Relaxed structures: amorphous SiO2/HfO2 with an oxide layer of 50% Ga and 50% P

Each slab has the added oxide between SiO2 below and HfO2 above. Learned potentials melted, quenched and relaxed it. DFT then relaxed only its middle, for up to 12 steps.

A slab (Ga4Hf24O112P4Si24), relaxed in r2SCAN:
168
Lattice="10.5 0 0 0 10.5 0 0 0 30" pbc="T T F"
O 1.223 1.496 5.517
O 0.797 4.043 5.509
O 8.543 4.627 5.485
O 10.306 6.548 5.507
O 5.775 4.204 5.746
O 3.434 2.932 5.801
O 0.224 9.252 5.845
Si 10.056 5 5.99
Si 1.808 2.898 6.125
Si 1.114 0.074 6.298
Si 7.151 4.893 6.309
O 6.842 6.506 6.341
O 2.092 7.518 6.338
Si 0.482 7.724 6.39
O 2.669 10.062 6.351
O 4.549 8.046 6.647
Si 4.738 3.371 6.704
Si 3.081 8.616 6.985
Si 5.918 7.465 7.279
O 5.706 2.26 7.474
O 10.038 4.964 7.621
O 0.391 0.531 7.666
O 1.788 3.089 7.763
O 7.397 4.171 7.756
O 6.677 8.809 7.76
O 8.363 1.619 7.851
O 4.088 4.281 7.9
O 0.072 7.45 7.965
Si 7.131 2.637 8.241
Si 9.507 0.617 8.473
Si 2.647 4.184 8.635
O 1.87 5.605 8.625
Si 0.286 5.98 8.646
O 5.611 6.534 8.571
O 2.691 8.867 8.551
O 8.942 9.605 8.578
Si 7.537 9.067 9.106
O 6.678 10.292 9.739
O 6.88 2.4 9.83
O 9.584 1.343 9.97
O 2.832 3.656 10.135
Si 5.97 6.944 10.097
O 7.392 7.79 10.073
Si 3.163 8.569 10.124
O 10.44 6.025 10.225
O 4.691 7.922 10.462
Si 6.348 1.076 10.653
O 2.199 7.39 10.663
O 2.858 9.937 10.879
O 6.432 5.633 10.983
O 4.853 1.413 11.057
O 0.492 3.058 11.156
Si 9.55 2.378 11.251
Si 1.08 6.493 11.338
O 8.542 3.74 11.442
Si 1.931 3.651 11.468
Ga 3.427 0.794 11.9
Si 7.651 5.038 11.94
O 7.135 0.715 12.025
O 1.748 5.166 12.014
O 8.469 6.365 12.444
O 9.491 1.353 12.534
O 2.691 2.651 12.513
O 0.355 7.386 12.452
O 8.861 9.111 12.482
Si 8.406 0.165 12.847
Si 9.353 7.629 12.955
O 6.881 4.52 13.296
O 3.188 0.062 13.556
O 4.34 4.737 14.066
Ga 3.127 3.357 14.244
O 8.012 0.072 14.399
Si 5.838 4.988 14.395
O 9.457 7.508 14.6
O 5.402 10.335 14.626
O 4.309 2.006 14.654
P 4.022 0.507 14.765
O 1.712 3.881 15.201
Si 6.836 9.981 15.357
O 6.806 8.402 15.519
O 6.349 5.677 15.681
O 0.401 9.179 15.805
O 3.342 0.09 16.046
P 10.138 7.875 15.955
O 0.897 1.266 16.391
O 0.571 6.739 16.421
O 9.166 2.53 16.642
O 7.016 0.297 16.724
Ga 1.732 10.056 16.832
O 3.809 3.282 16.905
Ga 2.082 3.911 16.932
Hf 7.145 7.094 17.04
O 9.023 7.965 16.996
P 10.412 1.934 17.306
O 2.579 8.446 17.541
O 6.021 2.775 17.588
Hf 7.679 1.718 17.848
P 4.808 3.568 18.02
O 0.696 3.105 18.067
O 2.54 5.135 18.217
O 7.882 5.641 18.172
Hf 1.566 6.815 18.21
O 5.146 5.035 18.332
O 9.789 1.035 18.4
O 6.536 8.139 18.57
O 1.547 10.391 18.689
O 4.274 0.194 19.315
O 4.134 3.153 19.376
O 0.291 5.605 19.368
Hf 3.073 9.145 19.431
O 7.467 0.505 19.476
O 7.762 3.214 19.499
O 3.446 7.135 19.718
O 0.968 8.017 19.785
Hf 7.622 5.192 20.004
Hf 7.408 9.011 20.11
Hf 0.583 3.633 20.238
Hf 3.964 5.306 20.15
Hf 0.476 0.425 20.372
O 8.453 7.178 20.428
O 1.865 2.049 20.486
Hf 3.903 1.461 20.691
O 9.8 2.11 20.773
O 5.809 5.006 20.938
Hf 10.335 6.827 20.859
Hf 7.628 1.833 20.952
O 2.244 4.601 21.041
O 9.343 9.753 20.997
O 9.393 4.726 21.096
O 5.871 9.408 21.128
O 2.287 10.013 21.095
O 5.729 2.077 21.194
O 0.537 0.626 22.683
O 4.043 0.623 22.678
O 7.548 0.623 22.678
O 0.546 5.878 22.692
O 4.053 5.878 22.683
O 7.547 5.876 22.687
O 4.047 3.349 22.869
O 7.546 3.348 22.878
O 0.544 3.352 22.881
O 0.542 8.598 22.884
O 4.043 8.598 22.877
O 7.547 8.595 22.879
Hf 2.297 4.468 23.167
Hf 5.797 4.467 23.166
Hf 9.294 4.468 23.173
Hf 2.293 9.715 23.166
Hf 5.795 9.711 23.16
Hf 9.293 9.715 23.167
Hf 0.543 1.88 24.267
Hf 4.045 1.88 24.259
Hf 7.544 1.875 24.264
Hf 0.544 7.131 24.277
Hf 4.046 7.129 24.27
Hf 7.545 7.128 24.273
O 2.293 0.588 24.634
O 5.796 0.584 24.629
O 9.291 0.585 24.64
O 2.303 5.837 24.642
O 5.796 5.834 24.643
O 9.294 5.835 24.649
O 2.298 3.028 24.689
O 5.792 3.026 24.69
O 9.292 3.027 24.697
O 2.294 8.28 24.697
O 5.794 8.277 24.693
O 9.292 8.279 24.701

A slab (Ga4Hf24O112P4Si24), relaxed in r2SCAN:
168
Lattice="10.5 0 0 0 10.5 0 0 0 30" pbc="T T F"
O 4.267 8.167 5.442
O 5.078 5.465 5.496
O 4.216 2.88 5.57
O 3.462 0.288 5.685
O 9.48 2.924 5.882
O 6.843 3.628 5.934
O 1.594 2.156 5.964
Si 5.203 6.975 6.121
O 1.657 8.867 6.081
Si 3.172 1.799 6.241
Si 5.261 3.991 6.196
O 6.788 7.422 6.224
Si 3.259 9.254 6.192
O 10.28 0.239 6.317
O 8.656 5.58 6.405
Si 0.085 1.847 6.513
Si 8.335 3.964 6.509
O 9.494 8.159 6.453
Si 0.212 9.227 6.804
Si 8.275 7.118 6.885
O 4.516 6.729 7.561
O 4.916 3.97 7.808
O 3.715 9.208 7.763
O 3.427 1.845 7.852
O 0.013 2.103 8.115
O 8.313 3.641 8.09
O 0.502 9.185 8.423
O 8.092 7.309 8.505
Si 3.869 7.798 8.56
Si 4.4 2.756 8.781
Si 9.313 2.744 8.983
O 2.362 7.375 8.988
O 5.733 1.923 9.176
O 8.359 1.557 9.522
Si 1.069 8.174 9.54
O 10.308 7.226 9.801
Si 8.701 7.16 9.971
O 4.556 7.816 10.039
O 10.014 3.62 10.138
Si 6.958 1.89 10.236
O 3.622 2.941 10.184
O 8.551 5.723 10.691
O 7.906 8.259 10.895
O 1.484 8.857 10.966
O 7.108 3.291 11.092
O 6.626 0.742 11.319
Si 9.686 4.712 11.274
Si 3.628 2.187 11.618
Si 4.243 7.369 11.584
O 0.563 5.457 11.673
O 3.394 0.596 11.821
O 3.101 6.187 11.796
O 9.803 1.275 12.114
O 5.596 6.712 12.115
O 2.361 2.979 12.297
O 9.89 8.315 12.346
O 4.963 2.453 12.469
Si 8.318 8.305 12.464
O 3.852 8.649 12.504
Si 0.903 8.716 12.479
O 9.063 4.063 12.624
Si 1.732 5.958 12.642
Si 7.511 3.594 12.672
Si 6.128 1.306 12.759
Si 3.924 10.15 13.107
O 0.941 10.199 13.222
P 10.493 0.947 13.348
O 7.848 7.019 13.281
O 1.486 7.427 13.302
O 6.63 4.717 13.421
O 7.967 9.637 13.382
O 5.463 0.051 13.479
O 7.281 2.185 13.477
Si 6.401 6.316 13.46
P 2.008 3.198 13.783
O 1.717 4.732 13.828
O 0.765 2.218 13.998
O 3.136 10.377 14.461
O 9.587 0.582 14.617
O 5.681 6.918 14.745
O 3.062 2.84 14.763
P 8.6 9.817 14.816
O 9.39 8.579 15.128
Ga 3.279 1.156 15.781
O 7.526 10.227 15.773
O 4.962 1.208 16.398
Ga 5.154 7.109 16.428
O 1.476 7.759 16.392
O 3.517 6.237 16.624
O 1.743 1.249 16.655
Ga 10.148 7.963 16.84
O 9.732 2.878 16.862
O 9.205 6.264 16.864
O 1.283 5.402 17.198
P 2.137 6.648 17.185
O 5.082 8.732 17.334
Hf 6.101 10.478 17.31
O 9.909 9.795 17.393
O 5.934 5.827 17.515
Hf 0.149 1.307 17.66
Ga 7.715 6.144 17.904
Hf 10.14 4.442 17.981
O 7.656 0.057 18.744
O 8.22 4.512 18.743
O 2.571 7.093 18.655
O 3 3.971 18.84
O 10.494 7.652 18.754
O 7.721 7.696 18.908
O 2.499 10.188 18.913
O 0.534 2.932 19.011
Hf 4.332 5.336 18.952
O 5.164 0.322 19.098
Hf 4.045 9.043 19.399
Hf 9.366 9.24 19.351
O 10.332 0.558 19.607
O 4.949 7.082 19.761
O 5.55 4.145 19.883
O 0.367 5.314 19.998
Hf 1.803 3.797 20.376
Hf 1.216 7.128 20.406
Hf 6.682 0.279 20.5
Hf 7.323 3.925 20.484
Hf 1.521 0.101 20.568
Hf 6.679 7.507 20.64
O 0.223 8.894 20.867
O 5.473 9.178 20.891
O 2.425 1.945 21.027
O 7.718 2.019 20.974
O 2.792 5.601 20.952
O 2.773 8.862 21.015
O 7.98 9.177 21.007
O 7.778 5.75 21.087
O 1.494 0.304 22.681
O 6.744 0.301 22.682
O 1.494 3.802 22.683
O 6.742 3.803 22.683
O 1.494 7.303 22.68
O 6.744 7.299 22.68
O 4.022 0.303 22.882
O 9.274 0.3 22.881
O 4.022 3.806 22.881
O 9.272 3.797 22.882
O 4.023 7.303 22.879
O 9.273 7.3 22.879
Hf 8.161 2.049 23.167
Hf 2.912 2.054 23.166
Hf 8.162 5.55 23.166
Hf 2.911 5.555 23.166
Hf 2.912 9.052 23.166
Hf 8.162 9.051 23.166
Hf 0.25 0.298 24.269
Hf 5.497 0.301 24.268
Hf 0.248 3.798 24.269
Hf 5.497 3.803 24.27
Hf 0.247 7.299 24.267
Hf 5.499 7.301 24.268
O 1.545 2.05 24.639
O 6.792 2.051 24.638
O 1.546 5.553 24.64
O 6.796 5.554 24.64
O 1.545 9.051 24.639
O 6.794 9.054 24.638
O 9.604 2.048 24.694
O 4.351 2.055 24.694
O 9.605 5.549 24.691
O 4.354 5.555 24.693
O 9.604 9.049 24.693
O 4.353 9.052 24.693

A slab (Ga4Hf24O112P4Si24), relaxed in r2SCAN:
168
Lattice="10.5 0 0 0 10.5 0 0 0 30" pbc="T T F"
O 6.141 0.869 5.463
O 5.346 5.989 5.641
O 4.824 8.987 5.584
O 6.362 3.542 5.69
O 8.602 1.873 5.75
O 3.577 0.885 6.084
Si 7.016 2.098 6.09
Si 4.957 0.007 6.191
O 0.947 1.643 6.224
O 10.083 3.88 6.213
O 1.465 5.712 6.318
O 9.335 6.486 6.274
Si 5.143 7.518 6.251
Si 9.977 2.309 6.559
Si 5.979 4.816 6.62
O 6.708 7.78 6.731
Si 10.425 5.354 6.769
Si 2.174 0.802 6.904
O 1.809 9.721 6.876
Si 7.979 6.825 7.149
O 3.753 7.246 7.114
O 7.331 5.355 7.339
Si 2.366 6.455 7.468
O 6.782 2.084 7.703
O 5.356 10.391 7.789
O 5.014 4.557 7.9
O 1.222 7.476 8.014
O 9.706 1.882 8.105
Si 1.21 9.049 8.223
O 10.347 5.186 8.385
O 2.41 1.189 8.5
O 8.545 7.534 8.469
O 10.334 9.829 8.499
Si 6.513 0.741 8.56
O 2.702 5.34 8.595
O 7.905 10.429 8.578
Si 9.359 0.531 8.94
Si 4.13 4.897 9.216
O 2.175 9.383 9.483
Si 2.352 0.435 9.943
O 6.044 1.374 9.966
O 4.158 3.441 10.008
Si 0.367 5.561 9.951
Si 8.338 7.166 10.016
O 4.598 6.033 10.263
O 7.128 6.129 10.304
O 9.195 0.858 10.488
O 9.673 6.471 10.537
O 3.717 0.786 10.67
Si 4.736 2.037 10.672
O 1.619 6.44 10.674
O 0.469 4.174 10.781
O 1.199 1.056 10.88
O 8.083 8.476 10.946
Si 5.842 6.132 11.303
Si 10.277 1.013 11.66
Si 1.905 7.321 12.003
O 1.985 8.916 11.979
O 5.937 7.543 12.14
O 5.034 2.246 12.231
O 9.948 2.415 12.404
Si 0.18 3.843 12.351
O 5.916 5.004 12.417
Si 7.411 8.205 12.391
O 10.165 10.347 12.727
O 3.173 6.826 12.929
O 9.671 4.97 12.969
O 0.525 7.291 13.047
O 7.116 9.588 13.155
Ga 5.412 3.573 13.281
O 1.485 3.764 13.305
O 8.357 7.241 13.277
Ga 0.914 9.319 13.479
Si 9.723 6.447 13.604
Ga 3.707 8.058 14.15
O 6.516 0.972 14.448
O 4.953 9.562 14.463
O 2.471 9.392 14.557
P 6.515 9.918 14.554
Ga 1.442 2.892 14.884
O 5.475 3.313 15.017
O 2.88 1.892 15.161
O 9.977 6.386 15.193
O 10.378 9.469 15.172
O 10.478 1.56 15.31
Hf 3.509 0.193 15.747
Si 6.256 2.059 15.677
O 7.161 9.308 15.713
O 3.96 7.335 15.853
P 0.052 0.174 16.03
O 7.727 2.6 16.037
O 0.522 3.855 16.16
O 5.361 1.165 16.716
O 2.544 5.408 16.729
Hf 0.483 5.827 16.723
O 1.405 0.175 16.791
Hf 9.406 2.72 16.964
P 3.014 6.867 16.965
O 1.632 7.581 16.962
O 9.405 0.37 17.075
O 9.252 4.785 17.553
O 3.588 10.014 17.596
O 3.69 7.033 18.329
O 8.36 2.55 18.631
O 0.356 1.908 18.65
O 10.23 6.556 18.703
O 3.597 1.794 18.788
Hf 5.092 0.206 18.859
Hf 2.045 0.415 18.861
P 9.061 5.491 18.936
O 7.674 6.113 18.946
Hf 9.076 0.388 19.144
O 7.036 0.656 19.131
O 5.676 8.842 19.454
O 0.455 9.777 19.477
O 8.602 9.051 19.811
O 5.59 3.779 19.93
O 9.434 4.484 20.024
O 3.343 9.796 20.002
O 2.074 4.076 20.139
Hf 7.055 2.486 20.198
Hf 7.149 7.669 20.245
Hf 3.816 7.873 20.18
Hf 3.788 3.022 20.318
Hf 0.073 7.978 20.302
Hf 0.467 3.002 20.36
O 1.902 7.189 20.666
O 5.32 1.382 20.755
O 1.891 1.529 20.772
O 9.053 1.547 20.823
O 5.407 6.744 20.839
O 9 6.852 20.906
O 0.198 2.723 22.425
O 3.691 2.725 22.423
O 7.199 2.723 22.422
O 0.197 7.972 22.42
O 3.691 7.975 22.42
O 7.199 7.973 22.418
O 0.201 0.196 22.615
O 3.699 0.2 22.614
O 7.201 0.198 22.616
O 0.202 5.445 22.616
O 3.699 5.449 22.615
O 7.201 5.447 22.61
Hf 1.949 1.317 22.908
Hf 5.451 1.315 22.906
Hf 8.951 1.314 22.907
Hf 1.949 6.566 22.906
Hf 5.452 6.564 22.901
Hf 8.952 6.564 22.903
Hf 0.201 3.979 24.009
Hf 3.7 3.982 24.006
Hf 7.202 3.981 24.003
Hf 0.2 9.228 24.005
Hf 3.699 9.231 24.004
Hf 7.201 9.227 24.003
O 1.949 2.689 24.38
O 5.449 2.69 24.374
O 8.951 2.687 24.378
O 1.952 5.132 24.436
O 5.453 5.13 24.43
O 8.949 5.13 24.432
O 1.947 7.939 24.376
O 5.45 7.938 24.369
O 8.949 7.936 24.372
O 1.951 10.381 24.434
O 5.45 10.379 24.433
O 8.951 10.377 24.434

A slab (Ga4Hf24O112P4Si24), relaxed in r2SCAN:
168
Lattice="10.5 0 0 0 10.5 0 0 0 29" pbc="T T F"
O 1.266 4.502 5.06
O 9.204 5.132 5.237
O 0.423 7.21 5.168
O 2.024 1.841 5.386
O 6.231 4.824 5.425
O 7.524 7.031 5.494
O 1.295 9.807 5.453
Si 0.225 5.643 5.625
O 9.134 9.117 5.608
O 6.347 9.361 5.575
O 3.734 3.728 5.769
Si 7.704 5.474 5.831
Si 2.143 3.384 5.889
Si 0.193 8.676 5.893
O 3.873 10.435 5.977
Si 2.305 0.413 6.119
Si 7.675 8.526 6.055
Si 4.957 4.532 6.453
Si 5.14 9.681 6.65
O 4.251 5.845 7.092
O 0.579 5.734 7.218
O 1.551 3.405 7.431
O 7.866 5.01 7.38
O 4.654 8.32 7.389
O 0.396 8.59 7.485
O 2.048 0.667 7.703
O 5.615 3.677 7.67
O 7.579 8.41 7.681
O 5.914 10.472 7.852
O 7.849 2.363 8.119
Si 7.139 3.821 8.199
Si 4.088 7.032 8.179
Si 1.022 4.642 8.343
O 2.556 7.418 8.53
Si 7.001 9.549 8.675
Si 1.189 8.236 8.833
O 8.22 0.021 9.148
Si 1.849 0.581 9.285
O 10.251 4.715 9.348
O 0.606 1.602 9.401
O 2.263 4.785 9.413
Si 7.901 1.557 9.561
O 4.806 6.761 9.568
O 0.056 7.397 9.631
O 1.516 9.556 9.683
O 7.155 4.288 9.764
O 6.401 8.765 9.982
O 2.964 1.029 10.385
Si 10.26 6.024 10.39
O 6.564 1.455 10.486
O 8.954 2.353 10.515
Si 5.667 7.502 10.722
Si 0.017 2.174 10.765
Si 1.966 4.664 11.019
Si 7.507 5.066 11.144
O 8.893 5.887 11.143
O 6.523 6.302 11.327
O 0.978 3.325 11.352
O 0.989 5.881 11.427
O 0.058 0.932 11.823
O 4.879 0.066 11.915
Si 3.436 0.779 11.94
Si 6.327 0.799 11.971
O 3.164 4.498 12.012
O 4.836 7.988 12.016
O 7.584 4.069 12.416
O 7.569 10.37 12.428
O 2.157 10.445 12.698
O 3.635 2.047 12.857
P 0.847 0.673 13.137
O 6.24 1.963 13.108
Ga 2.49 3.327 13.292
Si 7.282 3.052 13.629
Si 4.743 7.527 13.571
O 1.119 2.012 13.798
Ga 8.565 0.12 13.907
O 5.389 6.083 13.852
O 10.4 10.264 13.92
O 3.244 7.702 14.082
O 8.593 2.1 14.179
O 2.094 4.593 14.55
O 5.722 8.554 14.574
O 9.986 4.698 14.653
O 6.904 3.832 14.987
O 7.931 9.498 15.244
P 0.849 4.796 15.425
O 7.443 6.951 15.538
Ga 9.402 3.175 15.586
P 6.892 8.428 15.603
Hf 5.949 5.504 15.657
O 2.881 9.659 15.806
O 1.012 6.245 15.991
Hf 2.746 7.465 15.998
O 1.009 0.874 16.21
O 3.494 1.575 16.322
O 4.245 6.334 16.287
P 2.454 0.448 16.432
O 0.678 3.632 16.412
O 8.92 2.456 17.144
O 6.507 8.482 17.081
O 6.348 5.486 17.693
O 1.986 8.174 17.763
O 5.856 0.369 18.044
O 5.863 2.874 17.954
O 9.323 5.519 17.954
O 9.429 8.04 17.991
O 9.159 0.257 18.115
O 2.41 0.387 18.061
Hf 0.267 1.413 18.125
O 2.066 5.392 18.202
Hf 7.76 6.9 18.202
Hf 4.275 1.659 18.299
Hf 7.485 1.611 18.387
Hf 0.59 6.731 18.377
O 0.251 2.971 19.248
O 3.861 3.233 19.403
Hf 5.848 4.425 19.417
O 4.14 8.456 19.467
Hf 2.349 9.299 19.529
Hf 9.357 4.314 19.579
O 7.465 8.346 19.607
Hf 9.353 9.366 19.57
Hf 5.773 9.508 19.583
O 7.654 3.144 19.664
Ga 2.731 4.675 19.68
O 0.57 0.296 19.845
O 7.557 5.71 19.941
O 0.633 8.244 19.88
O 7.555 0.4 20.04
O 4.138 0.484 19.992
O 4.304 5.648 20.035
O 0.363 5.656 20.084
O 2.347 4.505 21.641
O 5.851 4.496 21.644
O 9.347 4.5 21.641
O 5.848 9.747 21.646
O 2.342 9.751 21.641
O 9.338 9.75 21.644
O 2.347 1.775 21.842
O 5.848 1.771 21.849
O 9.345 1.775 21.845
O 2.345 7.027 21.826
O 5.844 7.021 21.834
O 9.342 7.024 21.831
Hf 0.594 0.66 22.13
Hf 4.095 0.66 22.137
Hf 7.596 0.658 22.137
Hf 0.594 5.91 22.119
Hf 4.093 5.908 22.124
Hf 7.594 5.905 22.124
Hf 2.347 3.246 23.227
Hf 5.849 3.243 23.231
Hf 9.349 3.246 23.229
Hf 2.343 8.491 23.22
Hf 5.845 8.488 23.224
Hf 9.343 8.489 23.223
O 0.596 4.535 23.592
O 4.094 4.534 23.596
O 7.599 4.533 23.599
O 0.595 7.339 23.646
O 0.59 9.78 23.595
O 4.09 9.779 23.599
O 7.593 9.777 23.604
O 0.598 2.095 23.658
O 4.096 2.094 23.663
O 7.598 2.092 23.665
O 4.092 7.339 23.65
O 7.594 7.337 23.651

A slab (Ga4Hf24O112P4Si24), relaxed in r2SCAN:
168
Lattice="10.5 0 0 0 10.5 0 0 0 30" pbc="T T F"
O 4.432 2.27 5.459
O 1.666 3.479 5.576
O 6.175 0.134 5.745
O 9.395 3.806 5.804
O 7.003 2.709 5.877
O 8.606 9.774 6.128
Si 5.783 1.675 6.186
Si 3.135 2.977 6.192
O 7.207 5.324 6.419
O 6.801 7.912 6.401
Si 0.353 3.848 6.528
Si 7.929 3.869 6.53
O 0.163 8.031 6.451
Si 7.053 9.508 6.571
O 0.58 0.2 6.685
O 3.737 4.37 6.757
O 2.503 6.864 6.904
Si 10.016 9.482 6.868
O 0.433 5.36 7.144
O 2.725 1.775 7.198
Si 6.63 6.561 7.306
Si 0.928 6.899 7.357
Si 3.577 5.791 7.503
O 5.041 6.431 7.595
Si 1.262 1.297 7.688
O 0.365 2.667 7.674
O 5.627 1.62 7.821
O 8.175 3.65 8.117
O 6.676 9.743 8.144
O 9.646 9.429 8.436
O 7.392 6.573 8.751
Si 6.426 0.661 8.879
O 2.892 5.455 8.935
O 0.65 7.372 8.913
O 1.536 0.612 9.116
O 7.923 1.244 9.141
Si 8.186 2.813 9.515
Si 10.217 8.512 9.638
O 5.761 0.133 10.224
O 9.589 3.156 10.289
Si 7.83 6.797 10.284
O 8.947 7.938 10.427
Si 1.659 0.017 10.572
O 6.99 3.115 10.644
Si 3.066 5.292 10.552
O 8.511 5.42 10.717
O 0.542 9.38 10.73
O 3.145 9.849 10.677
O 3.98 1.818 10.814
O 4.614 5.553 10.879
Si 4.428 0.276 11.054
O 2.537 3.858 11.157
O 6.616 7.11 11.307
Si 9.444 4.327 11.429
O 2.283 6.369 11.468
O 1.52 1.311 11.558
Si 2.76 2.377 11.725
O 0.207 5.055 12.025
Si 5.556 6.136 12.06
Si 7.033 3.458 12.256
O 4.725 0.011 12.61
O 8.603 3.663 12.644
Si 1.183 6.174 12.648
O 6.261 4.815 12.662
O 0.639 7.641 12.98
O 3.22 2.123 13.283
O 6.495 2.326 13.273
O 4.809 6.927 13.251
Si 3.71 0.614 13.722
O 2.548 10.092 14.017
O 1.641 5.502 14.088
Ga 1.28 8.832 14.168
O 10.334 9.862 14.566
Ga 4.274 7.303 14.877
O 4.774 0.707 14.981
O 8.304 0.678 15.029
Hf 6.881 2.02 15.143
O 2.487 7.635 15.212
Si 1.498 6.286 15.517
P 9.289 10.154 15.621
O 0.124 7.055 15.804
O 8.009 3.415 15.938
O 8.431 8.917 15.941
O 7.974 5.879 15.997
O 5.102 2.77 16.144
O 5.222 8.435 16.103
P 4.712 1.328 16.456
O 4.585 6.158 16.512
Ga 8.989 7.321 16.555
P 8.273 4.63 16.835
O 2.044 5.428 16.753
O 9.959 0.236 16.862
O 6.081 0.717 16.935
O 3.382 0.921 17.029
P 5.212 7.393 17.225
O 9.724 4.67 17.334
O 6.504 7.121 17.952
O 7.392 4.513 18.096
O 9.03 7.141 18.416
O 4.192 7.622 18.41
Hf 2.987 5.866 18.451
O 1.365 7.118 18.747
O 8.22 9.727 18.679
O 8.274 1.745 18.793
O 1.191 1.818 18.824
O 1.376 9.831 18.779
Hf 10.024 0.347 18.898
O 4.844 1.967 18.881
O 4.744 9.966 18.93
Hf 6.559 0.401 19.038
Hf 10.402 5.723 19.023
Hf 2.992 0.593 19.062
O 4.594 4.84 19.223
Ga 6.36 5.554 19.275
O 1.749 4.607 19.404
O 9.848 4.101 20.127
Hf 8.308 8.242 20.075
Hf 1.353 8.417 20.306
Hf 8.267 2.898 20.368
Hf 1.106 2.978 20.371
Hf 4.907 3.122 20.384
Hf 4.693 8.517 20.388
O 10.005 9.347 20.373
O 6.679 4.098 20.483
O 6.579 9.33 20.468
O 6.571 6.843 20.592
O 3.007 9.602 20.608
O 6.512 1.61 20.749
O 10.006 1.612 20.742
O 3.008 2.035 20.701
O 10.048 6.828 20.709
O 3.108 7.018 20.677
O 1.285 5.143 22.341
O 4.784 5.145 22.339
O 8.293 5.144 22.34
O 1.286 10.393 22.34
O 4.787 10.397 22.34
O 8.294 10.392 22.34
O 1.285 2.421 22.536
O 4.782 2.424 22.533
O 8.283 2.421 22.538
O 1.282 7.671 22.54
O 4.782 7.672 22.536
O 8.279 7.67 22.538
Hf 3.033 1.309 22.823
Hf 6.532 1.311 22.825
Hf 10.034 1.308 22.823
Hf 3.031 6.56 22.825
Hf 6.53 6.559 22.826
Hf 10.031 6.558 22.826
Hf 1.285 3.894 23.925
Hf 4.783 3.895 23.924
Hf 8.286 3.894 23.925
Hf 1.283 9.145 23.925
Hf 4.783 9.146 23.925
Hf 8.283 9.144 23.925
O 3.035 2.749 24.35
O 6.531 2.75 24.349
O 10.034 2.748 24.347
O 3.033 5.19 24.298
O 6.534 5.189 24.295
O 10.035 5.189 24.3
O 10.03 7.998 24.35
O 3.032 10.44 24.296
O 6.535 10.44 24.295
O 10.035 10.438 24.298
O 3.033 8 24.351
O 6.529 7.998 24.353
